Relaxed surfaces of Ba3PHO2N2 (C2/c)

Miller indices refer to the conventional cell with roughly a = 13.0 Å, b = 7.8 Å, c = 7.3 Å, beta = 124.4°. A slab's termination, or an adsorbate's site, needn't be the most stable one. Unless it was free, the lattice is the bulk crystal's, which may come from another functional.

A (10-1) slab (18 Ba, 6 H, 12 N, 12 O and 6 P atoms), relaxed in r2SCAN:
54
Lattice="7.9992 0 0 0 10.7306 0 0 0 25.499" pbc="T T F"
Ba 1.2 2.572 7.802
Ba 2.8 7.937 7.802
O 2.772 4.775 8.232
O 1.228 10.14 8.232
N 3.202 1.152 8.566
N 0.798 6.517 8.566
H 6.439 2.612 8.918
H 5.56 7.977 8.918
P 2.272 0.035 9.261
Ba 5.416 0.035 9.328
P 1.727 5.4 9.261
Ba 6.583 5.4 9.328
N 0.949 4.162 9.971
N 3.051 9.527 9.971
O 1.336 0.785 10.334
O 2.664 6.151 10.334
Ba 3.575 3.078 10.424
Ba 0.425 8.444 10.424
Ba 7.524 2.406 11.439
Ba 4.475 7.771 11.439
O 5.325 4.663 11.729
O 6.674 10.028 11.729
N 4.868 1.172 11.912
N 7.13 6.537 11.912
Ba 2.52 0.054 12.749
P 5.682 0.054 12.749
H 2 2.737 12.749
Ba 1.479 5.419 12.749
P 6.316 5.419 12.749
H 2 8.102 12.749
N 7.13 4.301 13.587
N 4.868 9.666 13.587
O 6.674 0.81 13.77
O 5.325 6.176 13.77
Ba 4.475 3.067 14.06
Ba 7.524 8.432 14.06
Ba 0.425 2.395 15.074
Ba 3.575 7.76 15.074
O 2.664 4.688 15.164
O 1.336 10.053 15.164
N 3.051 1.312 15.528
N 0.949 6.677 15.528
P 2.272 0.073 16.238
Ba 5.416 0.073 16.171
P 1.727 5.438 16.238
Ba 6.583 5.438 16.171
H 5.56 2.861 16.581
H 6.439 8.226 16.581
N 0.798 4.322 16.933
N 3.202 9.687 16.933
O 1.228 0.698 17.267
O 2.772 6.063 17.267
Ba 2.8 2.901 17.697
Ba 1.2 8.267 17.697

A (10-1) slab (30 Ba, 10 H, 20 N, 20 O and 10 P atoms), relaxed in r2SCAN with the first 30 atoms held:
90
Lattice="7.9992 0 0 0 10.7306 0 0 0 32.6421" pbc="T T F"
N 7.15 4.257 13.518
N 4.849 9.622 13.518
O 6.677 0.769 13.796
O 5.322 6.135 13.796
Ba 4.566 3.061 14.027
Ba 7.433 8.426 14.027
Ba 0.566 2.448 15.043
Ba 3.434 7.814 15.043
O 2.677 4.74 15.275
O 1.323 10.105 15.275
N 3.15 1.252 15.553
N 0.849 6.618 15.553
P 2.323 0.09 16.321
Ba 5.466 0.09 16.321
H 5.999 2.773 16.321
P 1.676 5.455 16.321
Ba 6.532 5.455 16.321
H 5.999 8.138 16.321
N 0.849 4.293 17.089
N 3.15 9.658 17.089
O 1.323 0.805 17.368
O 2.677 6.171 17.368
Ba 3.434 3.097 17.599
Ba 0.566 8.462 17.599
Ba 7.433 2.484 18.615
Ba 4.566 7.85 18.615
O 5.322 4.776 18.846
O 6.677 10.141 18.846
N 4.849 1.288 19.124
N 7.15 6.654 19.124
Ba 1.212 2.576 7.807
Ba 2.788 7.942 7.807
O 2.793 4.801 8.27
O 1.206 10.166 8.27
N 3.219 1.141 8.548
N 0.78 6.507 8.548
H 6.454 2.601 8.909
H 5.544 7.966 8.909
P 2.287 0.045 9.273
Ba 5.426 0.021 9.323
P 1.713 5.41 9.273
Ba 6.573 5.386 9.323
N 0.943 4.162 9.973
N 3.056 9.528 9.973
O 1.396 0.826 10.363
Ba 3.568 3.066 10.428
O 2.603 6.191 10.363
Ba 0.431 8.432 10.428
Ba 7.533 2.384 11.433
Ba 4.466 7.749 11.433
O 5.307 4.684 11.716
O 6.691 10.05 11.716
N 4.879 1.19 11.934
N 7.119 6.555 11.934
P 5.684 0.046 12.753
Ba 2.534 0.061 12.776
H 2.057 2.763 12.77
Ba 1.466 5.426 12.776
P 6.315 5.411 12.753
H 1.942 8.128 12.77
Ba 2.534 0.119 19.866
P 5.684 0.134 19.889
H 1.942 2.782 19.872
Ba 1.466 5.485 19.866
P 6.315 5.5 19.889
H 2.057 8.148 19.872
N 7.119 4.355 20.708
N 4.879 9.72 20.708
O 6.691 0.861 20.926
O 5.307 6.226 20.926
Ba 4.466 3.162 21.209
Ba 7.533 8.527 21.209
Ba 0.431 2.479 22.214
Ba 3.568 7.844 22.214
O 2.603 4.72 22.279
O 1.396 10.085 22.279
N 3.056 1.383 22.669
N 0.943 6.748 22.669
Ba 5.426 0.159 23.319
Ba 6.573 5.524 23.319
P 2.287 0.135 23.369
P 1.713 5.501 23.369
H 5.544 2.945 23.733
H 6.454 8.31 23.733
N 0.78 4.404 24.094
N 3.219 9.769 24.094
O 1.206 0.744 24.372
O 2.793 6.109 24.372
Ba 2.788 2.969 24.835
Ba 1.212 8.334 24.835
